Relaxed surfaces of La5Ga2Ni3Si3BrF (R3m)

Miller indices refer to the conventional cell with roughly a = 4.1 Å, c = 68.0 Å. A slab's termination, or an adsorbate's site, needn't be the most stable one. Unless it was free, the lattice is the bulk crystal's, which may come from another functional.

A (0001) slab (1 Br, 1 F, 2 Ga, 5 La, 3 Ni and 3 Si atoms, net moment 0.2 μB), relaxed in r2SCAN+rVV10 with the first 7 atoms held:
15
Lattice="4.1242 0 0 -2.0621 3.5717 0 0 0 35.5832" pbc="T T F"
La 0 2.381 13.274
Si 0 0 15.302
Ni 2.062 1.191 15.327
La 0 2.381 17.458
Si 2.062 1.191 19.549
Ni 0 0 19.553
La 0 2.381 21.644
F 0 0 7.621
La 0 2.381 8.674
Ga 2.062 1.191 10.633
Ga 0 0 11.139
Si 0 0 23.796
Ni 2.062 1.191 23.765
La 0 2.381 25.737
Br 2.062 1.191 27.701

A (1 0 -1 10) slab (4 Br, 4 F, 8 Ga, 20 La, 12 Ni and 12 Si atoms, net moment 0.9 μB), relaxed in r2SCAN+rVV10 with the first 24 atoms held:
60
Lattice="4.1242 0 0 0 25.3179 0 0 0 28.7049" pbc="T T F"
Si 0 22.243 12.035
Si 0 1.793 12.139
La 2.062 24.705 12.072
F 2.062 13.96 12.401
La 0 15.216 13.081
Ni 2.062 2.356 13.188
Ga 2.062 17.597 13.161
La 0 4.761 13.255
Ni 2.062 7.201 13.304
Ga 0 18.589 13.981
La 2.062 21.012 14.039
Ni 0 23.385 14.124
Si 0 7.783 14.343
La 2.062 9.979 14.522
Br 0 12.401 14.581
La 0 1.067 15.224
Si 2.062 23.922 15.187
Si 2.062 3.472 15.291
F 0 15.639 15.553
La 2.062 16.896 16.233
Ni 0 4.036 16.34
Ga 0 19.277 16.313
La 2.062 6.441 16.408
Ni 0 8.881 16.456
Ni 0 20.571 8.089
Si 2.062 20.794 8.966
La 0 23.162 8.999
Si 2.062 0.25 9.174
F 0 12.572 9.394
Ni 0 0.875 9.951
La 2.062 13.572 9.996
Ga 0 15.913 10
La 2.062 3.093 10.216
Ni 0 5.545 10.502
Ga 2.062 16.913 10.737
La 0 19.351 10.816
Ni 2.062 21.829 10.997
Si 2.062 6.048 11.208
Br 2.062 10.659 11.348
La 0 8.224 11.375
Ga 2.062 20.269 17.187
La 0 22.664 17.154
Ni 2.062 25.084 17.281
Si 2.062 9.478 17.478
La 0 11.677 17.628
Br 2.062 14.096 17.834
Si 0 0.223 18.331
La 2.062 2.754 18.25
Si 0 5.167 18.432
F 2.062 17.345 18.751
Ni 2.062 5.734 19.108
La 0 18.575 19.297
La 0 8.288 19.446
Ni 2.062 10.537 19.638
Ga 2.062 21.039 19.566
La 2.062 24.342 20.22
Ga 0 22.034 20.395
Si 0 11.238 20.533
La 2.062 13.315 20.821
Br 0 15.716 21.031

A (0 1 -1 11) slab (4 Br, 4 F, 8 Ga, 20 La, 12 Ni and 12 Si atoms, net moment 1.1 μB), relaxed in r2SCAN+rVV10 with the first 22 atoms held:
60
Lattice="4.1242 0 0 2.0621 25.899 0 0 0 28.8551" pbc="T T F"
Si 2.062 10.071 12.018
La 2.062 2.192 12.92
Ni 2.062 25.651 12.87
Ni 4.124 4.602 12.952
Br 4.124 14.093 12.995
F 2.062 16.766 13.182
Ga 4.124 19.829 13.598
La 2.062 22.675 13.886
Si 4.124 25.027 13.884
La 4.124 11.069 13.983
Ni 2.062 8.846 14.06
La 4.124 16.845 14.608
Ga 2.062 19.65 14.872
Si 4.124 3.394 15.005
La 2.062 5.803 15.037
Si 4.124 8.265 15.1
La 4.124 0.386 16.001
Ni 2.062 2.796 16.034
Ni 4.124 23.845 15.951
Br 2.062 12.287 16.077
F 4.124 14.96 16.264
Ga 2.062 18.023 16.679
La 4.124 14.002 7.54
Ni 2.062 12.187 8.127
La 2.062 9.201 8.95
Si 4.124 11.614 8.993
Si 4.124 6.887 9.092
Br 2.062 15.7 9.213
Ni 2.062 6.222 9.812
La 4.124 3.951 9.918
Ni 2.062 1.541 10.157
Ga 2.062 22.082 10.644
Si 4.124 0.948 10.843
La 4.124 24.519 10.807
La 2.062 12.895 10.881
Ni 4.124 10.473 10.951
F 4.124 17.548 11.055
La 2.062 18.553 11.507
Ga 4.124 21.216 11.548
Si 2.062 5.187 11.894
La 4.124 7.576 12.069
La 4.124 20.854 16.86
Si 2.062 23.208 16.963
Ni 4.124 7.07 17.21
La 2.062 9.239 17.234
La 2.062 15.127 17.635
La 4.124 3.998 18.04
Si 2.062 6.373 17.962
Ga 4.124 17.897 18.024
Si 2.062 1.584 18.066
Ni 4.124 1.007 18.758
La 4.124 24.412 18.96
Ni 2.062 22.109 19.057
F 2.062 13.12 19.235
Br 4.124 10.468 19.339
Si 4.124 21.441 19.822
Ga 4.124 16.265 19.877
La 2.062 19.121 19.989
La 4.124 13.301 20.532
Ga 2.062 15.541 21.084

A (11-20) slab (5 Br, 5 F, 10 Ga, 25 La, 15 Ni and 15 Si atoms, net moment 2.5 μB), relaxed in r2SCAN+rVV10:
75
Lattice="7.1434 0 0 2.3811 22.3439 0 0 0 23.8885" pbc="T T F"
Ga 2.46 2.12 7.649
Ga 4.714 3.329 7.588
Br 2.36 19.173 7.636
La 7.566 4.692 7.701
La 7.32 16.812 7.729
Si 4.858 15.127 7.789
La 7.108 0.078 7.937
Si 4.818 6.063 7.86
Si 2.263 10.765 7.938
La 7.124 12.96 7.948
La 6.939 8.688 7.977
Ni 2.54 15.068 8.104
F 7.329 21.666 8.067
Ni 2.592 6.669 8.182
Ni 4.531 10.803 8.185
Br 6.069 19.038 9.638
Ga 5.867 2.196 9.733
Ga 1.189 2.506 9.808
Ni 5.929 6.623 9.826
La 3.578 17.08 9.756
F 3.519 21.555 9.809
Si 1.093 6.672 9.922
La 3.538 8.728 9.896
Si 5.939 10.901 9.95
Ni 8.264 10.905 9.889
La 3.556 13.024 9.884
Ni 5.96 15.157 9.87
Si 8.296 15.157 9.943
La 5.942 22.304 9.85
La 3.438 4.636 10.144
La 7.049 0.104 11.944
Ga 2.335 2.021 11.944
Ga 4.78 2.432 11.944
La 7.059 4.617 11.944
Ni 2.311 6.729 11.944
Si 4.817 6.744 11.944
La 7.135 8.835 11.944
Si 2.315 10.926 11.944
Ni 4.702 10.888 11.944
La 7.058 13.055 11.944
Ni 2.371 15.189 11.944
Si 4.748 15.273 11.944
La 7.146 17.096 11.944
Br 2.455 19.181 11.944
F 7.022 21.47 11.944
La 3.438 4.636 13.745
Si 5.939 10.901 13.939
Si 8.296 15.157 13.946
Si 1.093 6.672 13.967
La 3.538 8.728 13.993
Ni 8.264 10.905 13.999
La 3.556 13.024 14.005
Ni 5.96 15.157 14.018
La 5.942 22.304 14.038
Ga 1.189 2.506 14.08
Ni 5.929 6.623 14.062
La 3.578 17.08 14.133
F 3.519 21.555 14.08
Ga 5.867 2.196 14.156
Br 6.069 19.038 14.25
Ni 2.592 6.669 15.707
Ni 4.531 10.803 15.704
Ni 2.54 15.068 15.785
F 7.329 21.666 15.821
La 6.939 8.688 15.912
La 7.124 12.96 15.94
La 7.108 0.078 15.951
Si 4.818 6.063 16.029
Si 2.263 10.765 15.951
Si 4.858 15.127 16.1
Ga 2.46 2.12 16.239
La 7.566 4.692 16.187
La 7.32 16.812 16.159
Ga 4.714 3.329 16.3
Br 2.36 19.173 16.253

A (10-17) slab (4 Br, 4 F, 8 Ga, 20 La, 12 Ni and 12 Si atoms, net moment 0.9 μB), relaxed in r2SCAN+rVV10 with the first 22 atoms held:
60
Lattice="4.1242 0 0 -2.0621 23.8475 0 0 0 28.6646" pbc="T T F"
Si 0 2.085 12.291
La 2.062 18.829 12.399
La 2.062 4.52 12.653
Si 2.062 11.294 12.668
Ga 0 21.178 12.793
Si 0 6.896 13.037
La 0 13.447 13.135
Br 2.062 15.84 13.514
Ga 2.062 22.053 13.738
La 2.062 0.6 14.115
Ni 2.062 7.316 14.152
Ni 0 2.94 14.513
La 0 9.691 14.537
Ni 2.062 12.103 14.907
F 2.062 18.922 14.906
Si 2.062 3.333 15.637
La 0 20.077 15.745
La 0 5.769 15.999
Si 0 12.542 16.014
Ga 2.062 22.427 16.14
Si 2.062 8.144 16.384
La 2.062 14.695 16.482
Ni 0 0.774 8.14
La 0 7.25 8.161
F 2.062 16.665 8.367
Ni 2.062 9.447 8.617
Si 2.062 0.935 9.022
La 0 17.571 9.102
La 0 3.225 9.421
Si 0 9.95 9.352
Ga 2.062 19.901 9.418
Si 2.062 5.703 9.713
La 2.062 12.099 9.766
Br 0 14.5 10.046
Ga 0 20.771 10.31
La 2.062 23.181 10.719
Ni 0 6.062 10.811
Ni 2.062 1.732 11.183
La 2.062 8.44 11.311
Ni 0 10.903 11.508
F 0 17.567 11.479
Br 0 17.095 16.951
Ga 0 23.275 17.14
La 0 1.794 17.408
Ni 0 8.499 17.444
Ni 2.062 4.158 17.878
La 2.062 11.017 17.979
Ni 0 13.396 18.301
F 0 20.179 18.295
Si 0 4.403 18.99
La 2.062 21.322 19.006
La 2.062 6.93 19.213
Si 2.062 13.92 19.292
Si 0 9.21 19.602
Ga 0 23.721 19.601
La 0 15.96 19.813
Br 2.062 18.306 20.357
Ni 2.062 9.407 20.475
Ga 0 0.753 20.551
La 2.062 3.026 20.743

A (10-14) slab (3 Br, 3 F, 6 Ga, 15 La, 9 Ni and 9 Si atoms, net moment 0.7 μB), relaxed in r2SCAN+rVV10 with the first 19 atoms held:
45
Lattice="4.1242 0 0 0 22.8458 0 0 0 28.1641" pbc="T T F"
Si 2.062 9.432 12.194
La 0 3.046 12.338
F 2.062 20.31 12.31
Si 0 13.837 12.473
Ni 2.062 5.303 13.074
La 2.062 15.898 13.25
La 0 21.33 13.31
Ni 0 9.684 13.358
Ga 2.062 0.75 14.044
Br 0 18.21 13.975
La 2.062 11.977 14.086
Si 0 5.526 14.244
Ni 0 14.309 14.806
La 2.062 7.883 14.959
Ga 0 1.477 15.107
Si 0 10.177 15.687
La 2.062 3.79 15.831
F 0 21.054 15.803
Si 2.062 14.581 15.966
Ni 0 12.79 8.175
Si 2.062 12.951 9.029
F 0 19.779 9.049
La 0 15.034 9.716
Ni 0 4.789 9.931
La 2.062 20.581 9.894
Br 2.062 17.397 10.384
Ga 0 22.833 10.527
La 0 11.26 10.677
Si 2.062 4.827 10.825
Ni 2.062 13.541 11.282
Ga 2.062 0.758 11.515
La 0 7.048 11.552
Ni 0 6.049 16.615
La 0 16.646 16.659
La 2.062 22.112 16.694
Ni 2.062 10.415 16.825
La 0 12.591 17.538
Br 2.062 18.859 17.515
Ga 0 1.532 17.633
Si 2.062 6.16 17.765
La 0 8.599 18.344
Ga 2.062 2.242 18.71
Si 2.062 10.829 19.077
La 0 4.502 19.252
Ni 0 10.967 19.935

A (11-23) slab (5 Br, 5 F, 10 Ga, 25 La, 15 Ni and 15 Si atoms, net moment 1.9 μB), relaxed in r2SCAN+rVV10 with the first 29 atoms held:
75
Lattice="7.1434 0 0 -1.1906 22.4389 0 0 0 25.6863" pbc="T T F"
Si 2.381 10.487 10.951
Ni 4.762 10.491 10.952
La 0 12.573 11.144
Ni 2.381 14.695 11.34
Si 4.762 14.719 11.342
La 0 16.566 11.512
Br 2.381 18.667 11.706
F 0 21.057 11.927
La 2.381 21.843 11.999
Ga 5.953 1.459 12.189
Ga 1.191 1.946 12.234
La 3.572 4.049 12.428
Si 1.191 6.069 12.614
Ni 5.953 6.094 12.617
La 3.572 8.215 12.812
Ni 1.191 10.302 13.005
Si 5.953 10.298 13.005
La 3.572 12.384 13.197
Si 1.191 14.53 13.395
Ni 5.953 14.505 13.393
La 3.572 16.376 13.566
Br 5.953 18.477 13.76
F 3.572 20.868 13.98
La 5.953 21.653 14.053
Ga 2.381 1.269 14.242
Ga 4.762 1.757 14.287
La 0 3.859 14.481
Ni 2.381 5.904 14.67
Si 4.762 5.879 14.668
Ga 1.332 3.162 7.861
La 3.504 0.318 7.993
Ga 6.266 1.93 8.013
La 4.074 4.581 8.204
Si 1.319 5.911 8.483
F 0.602 21.295 8.498
La 3.426 8.468 8.821
Ni 6.215 6.475 8.859
Si 5.862 10.52 8.974
Ni 0.98 10.566 9.194
La 3.582 12.73 9.179
Si 1.257 14.857 9.263
La 3.65 16.593 9.426
Ni 6.106 14.773 9.528
Br 5.761 18.825 9.646
F 3.448 21.415 9.71
La 5.952 21.946 9.914
Ga 2.285 1.939 10.071
Ga 4.795 2.209 10.113
Ni 2.404 6.259 10.518
La -0.077 4.229 10.566
Si 4.723 6.305 10.615
La 0.025 8.327 10.739
La 0.031 7.992 14.841
F 0.754 20.525 14.806
Si 2.444 10.1 14.997
Ni 4.767 10.085 15.067
La 0.042 12.184 15.251
Si 4.749 14.295 15.394
Ni 2.41 14.284 15.469
La 0.03 16.218 15.759
La 2.381 21.535 16.012
Br 2.538 18.152 16.124
Ga 6.038 1.143 16.333
Ni 6.169 5.849 16.427
Ga 1.313 1.432 16.534
La 3.698 3.661 16.579
Si 1.298 5.599 16.646
La 3.563 7.805 16.821
Ni 1.06 9.898 16.769
Si 5.933 9.861 17.022
La 3.581 11.946 17.212
Ni 6.137 14.011 17.2
Si 1.298 14.071 17.525
La 3.782 15.755 17.757
Br 5.847 17.972 17.897

A (01-18) slab (4 Br, 4 F, 8 Ga, 20 La, 12 Ni and 12 Si atoms, net moment 1.6 μB), relaxed in r2SCAN+rVV10 with the first 23 atoms held:
60
Lattice="4.1242 0 0 0 24.2892 0 0 0 28.6702" pbc="T T F"
Si 0 2.397 12.523
Si 2.062 11.614 12.569
La 2.062 0.064 12.822
La 0 9.164 12.819
F 2.062 18.403 12.874
Ga 0 21.494 12.898
Br 0 15.727 13.028
Si 2.062 6.771 13.093
Ni 0 6.307 14.19
Ga 2.062 21.477 14.185
La 0 18.662 14.279
La 0 12.853 14.391
La 2.062 3.913 14.463
Ni 0 1.486 14.723
Ni 2.062 10.658 14.75
Si 2.062 0.996 15.808
Si 0 10.213 15.855
La 2.062 7.764 16.105
La 0 22.952 16.108
F 0 17.002 16.16
Ga 2.062 20.093 16.183
Br 2.062 14.327 16.314
Si 0 5.37 16.379
La 0 15.034 7.606
La 2.062 6.538 8.228
Ni 2.062 13.253 8.366
Ni 0 4.388 8.613
Br 2.062 16.909 9.057
Si 2.062 3.771 9.296
Si 0 12.851 9.354
La 0 1.458 9.515
La 2.062 10.513 9.629
Ga 2.062 23.337 9.682
Si 0 8.088 9.859
F 0 18.888 10.718
Ga 0 22.594 10.685
Ni 2.062 7.686 10.914
La 2.062 19.958 10.993
La 2.062 14.305 11.06
La 0 5.25 11.307
Ni 2.062 2.777 11.39
Ni 0 11.99 11.472
Ni 2.062 4.98 17.447
La 2.062 17.327 17.515
Ga 0 20.126 17.538
La 0 2.488 17.787
La 2.062 11.493 17.833
Ni 2.062 0.066 18.042
Ni 0 9.347 18.103
Si 2.062 8.761 18.923
Si 0 23.836 18.942
La 0 6.417 19.326
F 2.062 15.55 19.349
La 2.062 21.542 19.392
Si 2.062 4.101 19.556
Ga 0 18.738 19.575
Br 0 12.949 19.772
Ni 0 3.83 20.405
La 0 15.912 20.618
Ga 2.062 18.219 20.891

A (10-11) slab (3 Br, 3 F, 6 Ga, 15 La, 9 Ni and 9 Si atoms, net moment 0.1 μB), relaxed in r2SCAN+rVV10 with the first 19 atoms held:
45
Lattice="4.1242 0 0 -2.0621 22.3756 0 0 0 28.1998" pbc="T T F"
Ni 2.062 6.744 11.836
Ga 2.062 2.096 12.084
Si 0 15.268 12.574
Ni 0 11.028 12.8
Si 0 6.783 13.026
Ga 0 2.649 13.247
F 2.062 21.687 13.424
La 2.062 17.183 13.664
La 2.062 13.179 13.878
La 2.062 8.999 14.1
La 2.062 4.82 14.323
La 2.062 0.162 14.571
Br 0 19.353 14.741
Ni 0 15.37 14.953
Si 0 11.151 15.178
Ni 0 6.934 15.403
Ga 0 2.286 15.65
Si 2.062 15.458 16.141
Ni 2.062 11.218 16.367
Ni 0 14.875 8.174
Ni 0 6.501 8.677
Si 2.062 14.907 9.041
Si 2.062 6.571 9.553
La 0 16.868 10.033
F 0 21.654 10.195
La 0 12.987 10.414
La 0 8.691 10.627
La 0 4.621 10.765
Br 2.062 19.099 11.06
La 2.062 22.346 11.1
Ni 2.062 15.151 11.356
Si 2.062 10.94 11.665
Si 2.062 7 16.536
Ga 2.062 2.843 16.923
F 0 21.771 17.012
La 0 17.373 17.148
La 0 13.26 17.376
La 0 9.23 17.586
La 0 5.019 17.782
La 0 0.245 17.984
Br 2.062 19.378 18.396
Si 2.062 11.322 18.664
Ga 2.062 2.2 19.364
Ni 0 11.387 19.53
Ga 0 3.013 20.194

A (1 0 -1 10) slab (4 Br, 4 F, 8 Ga, 20 La, 12 Ni and 12 Si atoms), relaxed in r2SCAN+rVV10 with the first 23 atoms held:
60
Lattice="4.1242 0 0 0 25.3179 0 0 0 27.6424" pbc="T T F"
La 2.062 20.255 12.018
Ni 0 7.395 12.125
Ga 0 22.636 12.099
La 2.062 9.8 12.193
Ni 0 12.24 12.242
Ga 2.062 23.628 12.919
La 0 0.733 12.977
Ni 2.062 3.105 13.062
Si 2.062 12.822 13.281
La 0 15.018 13.46
Br 2.062 17.44 13.518
Si 0 3.643 14.124
La 2.062 6.105 14.161
Si 0 8.511 14.229
F 2.062 20.678 14.491
La 0 21.934 15.17
Ni 2.062 9.074 15.277
La 0 11.479 15.345
Ga 2.062 24.315 15.251
Ni 2.062 13.92 15.394
La 2.062 2.413 16.129
Ga 0 25.307 16.071
Ni 0 4.785 16.214
La 2.062 2.967 7.916
Si 0 5.279 8.145
Si 0 0.679 8.178
F 2.062 17.582 8.311
Ni 2.062 5.935 8.908
La 0 18.578 8.903
Ga 2.062 20.932 8.914
La 0 8.151 9.107
Ni 2.062 10.582 9.433
Ga 0 21.885 9.699
La 2.062 24.327 9.759
Ni 0 1.699 10.107
Si 0 11.078 10.146
La 2.062 13.253 10.311
Br 0 15.669 10.269
Si 2.062 2.015 10.986
Si 2.062 6.881 11.043
La 0 4.496 11.112
F 0 18.882 11.261
Si 0 14.522 16.417
La 2.062 16.722 16.562
Br 0 19.142 16.768
Si 2.062 5.221 17.19
La 0 7.797 17.289
Si 2.062 10.223 17.375
F 0 22.415 17.68
Ni 0 10.816 18.041
La 2.062 23.656 18.243
La 2.062 13.336 18.393
Ga 0 0.803 18.48
Ni 0 15.587 18.574
Ni 2.062 6.475 19.005
Ga 2.062 1.841 19.337
La 0 4.239 19.272
Si 2.062 16.291 19.467
La 0 18.37 19.755
Br 2.062 20.772 19.948

A (01-12) slab (3 Br, 3 F, 6 Ga, 15 La, 9 Ni and 9 Si atoms, net moment 0.3 μB), relaxed in r2SCAN+rVV10 with the first 24 atoms held:
45
Lattice="4.1242 0 0 0 22.4704 0 0 0 29.6936" pbc="T T F"
Ni 0 9.846 12.108
La 2.062 21.307 12.132
La 2.062 3.475 12.627
Si 0 14.068 12.558
La 2.062 7.636 13.07
Ga 0 0.763 13.535
La 2.062 11.798 13.513
La 2.062 15.785 13.938
Ni 0 5.391 14.028
F 2.062 20.271 14.416
Si 0 9.59 14.475
Ga 2.062 1.124 14.77
Ni 0 13.791 14.923
Si 2.062 5.24 15.209
Br 0 17.757 15.346
Ni 2.062 9.467 15.66
La 0 20.929 15.684
Si 2.062 13.689 16.11
La 0 3.097 16.178
La 0 7.258 16.621
Ga 2.062 0.384 17.086
La 0 11.42 17.065
La 0 15.407 17.49
Ni 2.062 5.013 17.58
Ni 0 14.35 8.157
Si 2.062 14.255 9.019
La 0 7.931 9.848
La 0 12.152 10.066
La 0 16.043 10.299
Ni 2.062 5.923 10.832
Si 2.062 9.896 10.938
F 0 20.795 11.107
Ni 2.062 14.137 11.341
Si 0 5.581 11.703
Br 2.062 18.103 11.652
Si 2.062 9.294 17.935
F 0 19.818 17.977
Ga 0 0.768 18.459
Si 0 4.836 18.571
Ni 0 9.288 18.824
Br 2.062 17.217 18.991
La 2.062 20.501 19.087
La 2.062 2.833 19.654
Ga 0 22.189 20.757
Ga 2.062 0.466 21.673

A (01-15) slab (3 Br, 3 F, 6 Ga, 15 La, 9 Ni and 9 Si atoms, net moment 0.8 μB), relaxed in r2SCAN+rVV10 with the first 27 atoms held:
45
Lattice="4.1242 0 0 2.0621 23.1233 0 0 0 30.8" pbc="T T F"
Br 2.062 14.497 12.298
Si 4.124 10.361 12.428
Ni 4.124 1.561 12.548
La 2.062 7.971 13.024
La 2.062 17.58 13.119
Si 4.124 5.641 13.635
Si 2.062 1.231 13.692
La 2.062 11.846 14.056
La 2.062 22.087 14.32
Ni 4.124 9.724 14.723
Ni 2.062 5.338 14.786
Ga 4.124 19.267 14.801
F 2.062 16.204 15.217
La 4.124 3.007 15.397
Br 4.124 13.578 15.749
Si 2.062 9.441 15.879
Ni 2.062 0.642 15.999
Ga 2.062 19.434 16.077
La 4.124 7.052 16.475
La 4.124 16.66 16.571
Si 4.124 0.311 17.143
Si 2.062 4.721 17.086
La 4.124 10.926 17.507
La 4.124 21.167 17.771
Ni 4.124 4.419 18.238
Ga 2.062 18.348 18.252
F 4.124 15.285 18.668
Ni 4.124 11.27 8.147
Si 2.062 11.051 8.992
La 4.124 8.765 9.671
Si 2.062 6.478 10.412
La 4.124 12.642 10.522
Ni 2.062 10.563 11.249
Ni 4.124 6.063 11.314
La 2.062 3.888 12.047
F 4.124 17.237 12.027
La 2.062 2.075 18.746
Br 2.062 12.53 19.243
Ni 2.062 22.998 19.478
Ga 4.124 18.564 19.679
La 2.062 15.76 19.886
Si 4.124 22.614 20.396
La 2.062 20.454 21.148
Ga 4.124 17.176 21.792
Ga 2.062 17.802 22.78
